Relaxed point defects in MoRu3 (P-6m2)

Each is one defect in a periodic cell, named by the atoms that it adds and removes. Nearby atoms may have rearranged, and its site needn't be the most stable one. Unless it was free, the lattice is the bulk crystal's, which may come from another functional.

One interstitial H atom (HMo9Ru27), relaxed in r2SCAN with the lattice free:
37
Lattice="4.1 7.1014 0 4.1 -7.1014 0 0 0 -8.7049" pbc="T T T"
H 1.369 0.793 -7.527
Ru 4.075 -5.504 -6.461
Ru 2.735 -3.153 -6.477
Ru 5.469 -3.147 -6.483
Ru 1.369 -0.816 -6.461
Ru 4.107 -0.788 -6.483
Ru 6.831 -0.788 -6.483
Ru 2.762 1.597 -6.461
Ru 5.469 1.583 -6.477
Ru 4.103 3.948 -6.477
Ru 2.732 -4.728 -4.351
Ru 5.469 -4.725 -4.353
Ru 1.369 -2.368 -4.351
Ru 4.102 -2.363 -4.357
Ru 2.741 0.001 -4.353
Ru 5.469 0.004 -4.357
Ru 8.197 0.001 -4.353
Ru 4.106 2.373 -4.351
Ru 2.736 4.738 -4.357
Ru 4.099 -5.518 -2.225
Ru 2.736 -3.152 -2.222
Ru 5.469 -3.151 -2.233
Ru 1.369 -0.79 -2.225
Ru 4.104 -0.786 -2.233
Ru 6.834 -0.786 -2.233
Ru 2.739 1.584 -2.225
Ru 5.469 1.581 -2.222
Ru 4.102 3.949 -2.222
Mo 2.735 -4.731 -0.001
Mo 5.469 -4.703 -0.027
Mo 1.369 -2.364 -0.001
Mo 4.1 -2.365 0
Mo 2.759 -0.01 -0.027
Mo 5.469 0.006 0
Mo 8.179 -0.01 -0.027
Mo 4.102 2.371 -0.001
Mo 2.738 4.737 0

One interstitial B atom (BMo16Ru48), relaxed in r2SCAN with the lattice free:
65
Lattice="0 0 -8.7182 -5.477 -9.4864 0 -5.477 9.4864 0" pbc="T T T"
Mo -5.496 -4.713 -8.708
Mo -6.831 -2.402 -8.708
Mo -4.106 -2.369 -8.713
Mo -5.441 0.007 -8.708
Mo -2.771 0.007 -8.708
Mo -4.106 2.388 -8.708
Mo -5.463 4.738 -8.708
Mo -2.749 4.738 -8.708
Mo -8.193 4.773 -8.708
Mo -6.858 7.085 -8.708
B -9.583 0.793 -7.499
Ru -5.59 -7.837 -6.458
Ru -6.851 -5.528 -6.474
Ru -4.106 -5.509 -6.492
Ru -8.214 -3.167 -6.474
Ru -5.47 -3.157 -6.474
Ru -2.742 -3.157 -6.474
Ru -9.583 -0.921 -6.458
Ru -6.825 -0.8 -6.492
Ru -4.106 -0.795 -6.474
Ru -1.387 -0.8 -6.492
Ru -8.099 1.649 -6.458
Ru -5.469 1.587 -6.474
Ru -2.743 1.587 -6.474
Ru -6.838 3.958 -6.474
Ru -4.106 3.955 -6.475
Ru -5.475 6.32 -6.474
Ru -4.106 -7.107 -4.352
Ru -5.478 -4.74 -4.357
Ru -6.845 -2.372 -4.357
Ru -8.208 -0.001 -4.352
Ru -5.473 0.004 -4.357
Ru -2.738 0.004 -4.357
Ru -0.003 -0.001 -4.352
Ru -8.211 4.746 -4.357
Ru -6.844 7.115 -4.357
Ru -8.21 -4.739 -4.345
Ru -4.106 -2.369 -4.345
Ru -6.819 2.388 -4.324
Ru -4.106 2.369 -4.345
Ru -1.393 2.388 -4.324
Ru -5.479 4.748 -4.345
Ru -4.106 7.088 -4.324
Ru -5.491 -7.894 -2.231
Ru -6.843 -5.526 -2.213
Ru -4.106 -5.517 -2.247
Ru -8.208 -3.162 -2.213
Ru -5.478 -3.162 -2.233
Ru -2.734 -3.162 -2.233
Ru -9.583 -0.806 -2.231
Ru -6.832 -0.796 -2.247
Ru -4.106 -0.785 -2.233
Ru -1.38 -0.796 -2.247
Ru -8.198 1.592 -2.231
Ru -5.471 1.579 -2.213
Ru -2.741 1.579 -2.213
Ru -6.846 3.961 -2.213
Ru -4.106 3.955 -2.221
Ru -5.481 6.325 -2.213
Mo -4.106 -7.012 -0.074
Mo -8.127 -0.048 -0.074
Mo -0.085 -0.048 -0.074
Mo -6.847 -7.111 0.001
Mo -9.583 -2.372 0.001
Mo -6.842 2.375 0.001

One interstitial N atom (Mo16NRu48), relaxed in r2SCAN with the lattice free:
65
Lattice="0 0 -8.7069 -5.4761 -9.4848 0 -5.4761 9.4848 0" pbc="T T T"
Mo -4.105 -7.027 -8.682
Mo -4.105 -2.376 -8.705
Mo -8.133 -0.051 -8.682
Mo -0.078 -0.051 -8.682
Mo -6.832 2.372 -8.68
Mo -4.105 2.379 -8.705
Mo -1.378 2.372 -8.68
Mo -5.463 4.731 -8.705
Mo -2.747 4.731 -8.705
Mo -4.105 7.096 -8.68
Ru -5.49 -7.9 -6.476
Ru -6.844 -5.533 -6.486
Ru -4.105 -5.53 -6.462
Ru -8.209 -3.17 -6.486
Ru -5.472 -3.166 -6.475
Ru -2.738 -3.166 -6.475
Ru -9.581 -0.814 -6.476
Ru -6.837 -0.799 -6.462
Ru -4.105 -0.798 -6.475
Ru -1.374 -0.799 -6.462
Ru -8.197 1.585 -6.476
Ru -5.47 1.574 -6.486
Ru -2.741 1.574 -6.486
Ru -4.105 3.947 -6.482
Ru -6.842 3.952 -6.486
Ru -5.478 6.315 -6.486
Ru -8.208 -4.745 -4.354
Ru -5.477 -4.742 -4.352
Ru -6.84 -2.381 -4.352
Ru -4.105 -2.376 -4.357
Ru -10.945 -0.002 -4.366
Ru -8.218 -0.002 -4.366
Ru -5.469 -0.005 -4.352
Ru -2.742 -0.005 -4.352
Ru -9.581 2.36 -4.366
Ru -6.832 2.373 -4.359
Ru -4.105 2.361 -4.354
Ru -1.379 2.373 -4.359
Ru -8.21 4.742 -4.352
Ru -5.479 4.74 -4.354
Ru -6.846 7.104 -4.352
Ru -4.105 7.095 -4.359
Ru -5.592 -7.841 -2.223
Ru -6.844 -5.544 -2.231
Ru -4.105 -5.504 -2.227
Ru -8.218 -3.165 -2.231
Ru -5.467 -3.163 -2.234
Ru -2.743 -3.163 -2.234
Ru -9.581 -0.932 -2.223
Ru -6.814 -0.812 -2.227
Ru -4.105 -0.804 -2.234
Ru -1.396 -0.812 -2.227
Ru -8.094 1.644 -2.223
Ru -5.479 1.58 -2.231
Ru -2.732 1.58 -2.231
Ru -6.842 3.941 -2.231
Ru -4.105 3.947 -2.229
Ru -5.469 6.32 -2.231
N -9.581 0.785 -1.173
Mo -5.49 -4.727 -0.001
Mo -6.834 -2.4 -0.001
Mo -5.449 -0.002 -0.001
Mo -2.761 -0.002 -0.001
Mo -8.197 4.757 -0.001
Mo -6.853 7.085 -0.001

One interstitial C atom (CMo16Ru48), relaxed in r2SCAN with the lattice free:
65
Lattice="0 0 -8.7114 -5.4757 -9.4842 0 -5.4757 9.4842 0" pbc="T T T"
Mo -4.105 -7.03 -8.665
Mo -4.105 -2.376 -8.71
Mo -8.135 -0.049 -8.665
Mo -0.075 -0.049 -8.665
Mo -6.835 2.37 -8.694
Mo -1.375 2.37 -8.694
Mo -4.105 7.099 -8.694
Ru -5.489 -7.9 -6.477
Ru -6.843 -5.532 -6.49
Ru -4.105 -5.526 -6.464
Ru -8.207 -3.169 -6.49
Ru -5.475 -3.167 -6.476
Ru -2.735 -3.167 -6.476
Ru -9.581 -0.813 -6.477
Ru -6.833 -0.801 -6.464
Ru -4.105 -0.794 -6.476
Ru -1.377 -0.801 -6.464
Ru -8.197 1.584 -6.477
Ru -5.469 1.573 -6.49
Ru -2.741 1.573 -6.49
Ru -4.105 3.947 -6.483
Ru -6.843 3.952 -6.49
Ru -5.479 6.315 -6.49
Ru -8.207 -4.744 -4.358
Ru -5.476 -4.745 -4.352
Ru -6.842 -2.379 -4.352
Ru -4.105 -2.376 -4.363
Ru -8.212 -0.005 -4.365
Ru -5.471 -0.004 -4.352
Ru -2.739 -0.004 -4.352
Ru -9.581 2.366 -4.365
Ru -6.826 2.376 -4.372
Ru -4.105 2.36 -4.358
Ru -1.384 2.376 -4.372
Ru -8.209 4.739 -4.352
Ru -5.479 4.74 -4.358
Ru -6.844 7.105 -4.352
Ru -4.105 7.088 -4.372
Ru -5.474 9.479 -4.365
Ru -5.579 -7.848 -2.226
Ru -6.846 -5.54 -2.233
Ru -4.105 -5.507 -2.222
Ru -8.215 -3.168 -2.233
Ru -5.467 -3.163 -2.236
Ru -2.743 -3.163 -2.236
Ru -9.581 -0.917 -2.226
Ru -6.816 -0.811 -2.222
Ru -4.105 -0.803 -2.236
Ru -1.394 -0.811 -2.222
Ru -8.107 1.636 -2.226
Ru -5.474 1.579 -2.233
Ru -2.736 1.579 -2.233
Ru -6.84 3.944 -2.233
Ru -4.105 3.947 -2.232
Ru -5.471 6.316 -2.233
C -9.581 0.785 -1.198
Mo -5.492 -4.724 -0.002
Mo -6.831 -2.403 -0.002
Mo -5.445 -0.001 -0.002
Mo -2.766 -0.001 -0.002
Mo -4.105 2.379 0.001
Mo -5.462 4.73 0.001
Mo -2.748 4.73 0.001
Mo -8.194 4.761 -0.002
Mo -6.854 7.081 -0.002

One interstitial O atom (Mo16ORu48), relaxed in r2SCAN with the lattice free:
65
Lattice="0 0 -8.7052 -5.4798 -9.4912 0 -5.4798 9.4912 0" pbc="T T T"
Mo -4.108 -6.98 -8.668
Mo -5.497 -4.727 -8.703
Mo -6.837 -2.407 -8.703
Mo -4.108 -2.378 -8.697
Mo -8.094 -0.077 -8.668
Mo -0.122 -0.077 -8.668
Mo -5.447 0 -8.703
Mo -2.769 0 -8.703
Mo -6.834 2.376 -8.674
Mo -4.108 2.383 -8.703
Mo -1.382 2.376 -8.674
Mo -5.464 4.733 -8.703
Mo -2.752 4.733 -8.703
Mo -8.199 4.765 -8.703
Mo -6.859 7.084 -8.703
Mo -4.108 7.098 -8.674
Ru -5.494 -7.905 -6.476
Ru -6.849 -5.537 -6.48
Ru -4.108 -5.54 -6.455
Ru -8.215 -3.172 -6.48
Ru -5.472 -3.165 -6.47
Ru -2.744 -3.165 -6.47
Ru -9.588 -0.815 -6.476
Ru -6.847 -0.797 -6.455
Ru -4.108 -0.803 -6.47
Ru -1.369 -0.797 -6.455
Ru -8.202 1.586 -6.476
Ru -5.473 1.576 -6.48
Ru -2.743 1.576 -6.48
Ru -4.108 3.95 -6.482
Ru -6.846 3.954 -6.48
Ru -5.481 6.319 -6.48
Ru -10.951 -0.001 -4.355
Ru -8.225 -0.001 -4.355
Ru -9.588 2.359 -4.355
Ru -6.838 2.374 -4.35
Ru -4.108 2.367 -4.352
Ru -1.379 2.374 -4.35
Ru -5.479 4.741 -4.352
Ru -2.737 4.741 -4.352
Ru -4.108 7.101 -4.35
Ru -5.48 -4.743 -4.348
Ru -6.842 -2.383 -4.348
Ru -4.108 -2.378 -4.349
Ru -5.47 -0.007 -4.348
Ru -2.746 -0.007 -4.348
Ru -8.216 4.748 -4.348
Ru -6.854 7.108 -4.348
Ru -5.621 -7.832 -2.239
Ru -6.852 -5.544 -2.227
Ru -4.108 -5.514 -2.232
Ru -8.222 -3.171 -2.227
Ru -5.471 -3.165 -2.23
Ru -2.745 -3.165 -2.23
Ru -9.588 -0.961 -2.239
Ru -6.824 -0.81 -2.232
Ru -4.108 -0.804 -2.23
Ru -1.392 -0.81 -2.232
Ru -5.479 1.581 -2.227
Ru -2.738 1.581 -2.227
Ru -8.075 1.659 -2.239
Ru -6.844 3.947 -2.227
Ru -4.108 3.95 -2.227
Ru -5.474 6.321 -2.227
O -9.588 0.786 -1.086
